Relaxed surfaces of U2RhC2 (I4/mmm)

Miller indices refer to the conventional cell with roughly a = 3.5 Å, c = 12.6 Å. A slab's termination, or an adsorbate's site, needn't be the most stable one. Unless it was free, the lattice is the bulk crystal's, which may come from another functional.

A (001) slab (4 C, 2 Rh and 4 U atoms, net moment 5.4 μB), relaxed in r2SCAN with the first 3 atoms held:
10
Lattice="3.4764 0 0 0 3.4764 0 0 0 26.1671" pbc="T T F"
C 1.738 1.738 11.86
U 0 0 12.165
Rh 1.738 1.738 14.002
Rh 0 0 7.932
U 1.738 1.738 9.501
C 0 0 9.927
U 0 0 15.821
C 1.738 1.738 16.151
C 0 0 18.17
U 1.738 1.738 18.452

A (110) slab (10 C, 5 Rh and 10 U atoms, net moment 14.1 μB), relaxed in r2SCAN:
25
Lattice="4.9163 0 0 -2.4582 6.2917 0 0 0 25.2527" pbc="T T F"
U 2.458 1.87 7.677
U 0 4.422 7.677
C 0 2.141 7.785
C 2.458 4.15 7.785
Rh 0 0 7.942
Rh 2.458 0 10.061
C 2.458 2.135 10.101
C 0 4.156 10.101
U 0 1.843 10.187
U 2.458 4.448 10.187
Rh 0 0 12.626
U 2.458 1.824 12.626
C 0 2.149 12.626
C 2.458 4.143 12.626
U 0 4.468 12.626
U 0 1.843 15.066
U 2.458 4.448 15.066
Rh 2.458 0 15.191
C 2.458 2.135 15.151
C 0 4.156 15.151
Rh 0 0 17.311
C 0 2.141 17.467
C 2.458 4.15 17.467
U 2.458 1.87 17.576
U 0 4.422 17.576

A (114) slab (12 C, 6 Rh and 12 U atoms, net moment 17 μB), relaxed in r2SCAN:
30
Lattice="4.9163 0 0 2.4582 7.9847 0 0 0 26.7175" pbc="T T F"
U 4.916 6.338 7.849
C 2.458 6.564 8.108
Rh 4.916 3.403 8.869
C 2.458 0.153 9.186
U 4.916 0.459 9.314
U 2.458 4.839 9.655
C 4.916 5.218 9.869
Rh 2.458 1.904 10.4
C 2.458 6.772 11.048
U 4.916 6.947 11.317
U 4.916 3.359 11.583
C 2.458 3.635 11.731
Rh 4.916 0.429 12.402
C 4.916 5.181 13.009
U 2.458 5.432 13.227
U 2.458 1.873 13.491
C 4.916 2.125 13.709
Rh 4.916 6.876 14.315
C 2.458 3.67 14.986
U 4.916 3.946 15.134
U 4.916 0.358 15.4
C 2.458 0.534 15.669
Rh 2.458 5.402 16.318
C 4.916 2.087 16.848
U 2.458 2.467 17.063
U 4.916 6.846 17.403
C 2.458 7.152 17.532
Rh 4.916 3.903 17.849
C 2.458 0.741 18.61
U 4.916 0.967 18.868

A (103) slab (8 C, 4 Rh and 8 U atoms, net moment 9.1 μB), relaxed in r2SCAN:
20
Lattice="3.4764 0 0 -1.7382 8.1717 0 0 0 26.0693" pbc="T T F"
C -0.001 1.39 8.103
U 1.738 0.28 8.844
U 0 3.366 9.106
Rh 1.739 5.601 9.369
C 1.738 2.13 10.251
C 1.738 7.634 10.285
U 0 6.247 11.54
Rh 1.738 3.729 11.673
U 0 1.243 11.866
C 0 8.057 12.998
C 1.738 5.366 13.071
U 0 4.009 14.204
Rh 1.738 1.522 14.396
U 1.738 7.177 14.53
C 1.739 3.122 15.818
C 0.001 5.789 15.784
Rh -0.001 7.822 16.7
U 0 1.886 16.963
U 1.739 4.972 17.225
C 0.001 3.862 17.966

A (211) slab (14 C, 7 Rh and 14 U atoms, net moment 20.1 μB), relaxed in r2SCAN:
35
Lattice="6.7549 0 0 -2.6837 7.2955 0 0 0 25.7703" pbc="T T F"
U 0.784 2.951 7.813
C 2.871 3.831 8.233
Rh 4.955 4.292 8.481
C 0.229 5.012 8.573
U 2.283 5.91 8.817
U -1.024 6.966 9.318
C 3.841 0.507 9.593
Rh 5.851 1.333 9.724
C 1.101 2.082 9.951
U 3.271 2.783 10.244
U -0.078 4.09 10.856
C 2.115 4.881 11.068
Rh 4.08 5.599 11.386
C -0.683 6.385 11.569
U 1.479 7.146 11.928
U 0.8 1.145 12.311
C 2.971 1.953 12.532
Rh 4.966 2.655 12.885
C 0.205 3.357 13.239
U 2.376 4.165 13.46
U -0.986 5.459 13.842
C 1.176 6.22 14.201
Rh 3.168 7.006 14.384
C 1.061 0.429 14.702
U 3.255 1.22 14.914
U -0.094 2.527 15.526
C 2.076 3.227 15.819
Rh 4.08 3.977 16.046
C -0.664 4.803 16.177
U 1.517 5.639 16.452
U -1.79 6.695 16.954
C 2.947 0.297 17.197
Rh 4.976 1.018 17.29
C 0.306 1.479 17.538
U 2.393 2.359 17.957

A (112) slab (10 C, 5 Rh and 10 U atoms, net moment 14.1 μB), relaxed in r2SCAN with the first 8 atoms held:
25
Lattice="4.9163 0 0 0 6.7549 0 0 0 26.1999" pbc="T T F"
C 0 2.971 11.51
U 2.458 3.255 11.621
Rh 0 4.966 12.289
U 2.458 6.676 12.957
C 0 0.206 13.069
C 2.458 2.076 13.799
U 0 2.361 13.911
Rh 2.458 4.071 14.579
Rh 0 6.531 8.344
U 2.458 1.667 8.442
C 0 1.997 8.59
C 2.458 3.778 9.261
U 0 4.108 9.314
Rh 2.458 5.813 9.904
U 0 0.783 10.72
C 2.458 1.091 10.708
U 0 5.791 15.221
C 2.458 6.038 15.417
C 0 1.181 16.123
U 2.458 1.493 16.193
Rh 0 3.203 16.873
U 2.458 4.922 17.56
C 0 5.232 17.608
C 2.458 0.308 18.187
U 0 0.624 18.365

A (001) slab (8 C, 4 Rh and 8 U atoms, net moment 10.7 μB), relaxed in r2SCAN:
20
Lattice="3.4764 0 0 0 6.9527 0 0 0 28.0034" pbc="T T F"
Rh 0 0 7.927
U 1.738 1.737 9.519
U 1.738 5.216 9.519
C 0 3.476 9.843
C 0 0 9.922
C 1.738 1.734 11.864
C 1.738 5.219 11.864
U 0 0 12.15
U 0 3.476 12.173
Rh 1.738 1.722 14.002
Rh 1.738 5.231 14.002
U 0 3.476 15.83
U 0 0 15.853
C 1.738 1.734 16.14
C 1.738 5.219 16.14
C 0 0 18.081
C 0 3.476 18.16
U 1.738 1.737 18.484
U 1.738 5.216 18.484
Rh 0 0 20.076
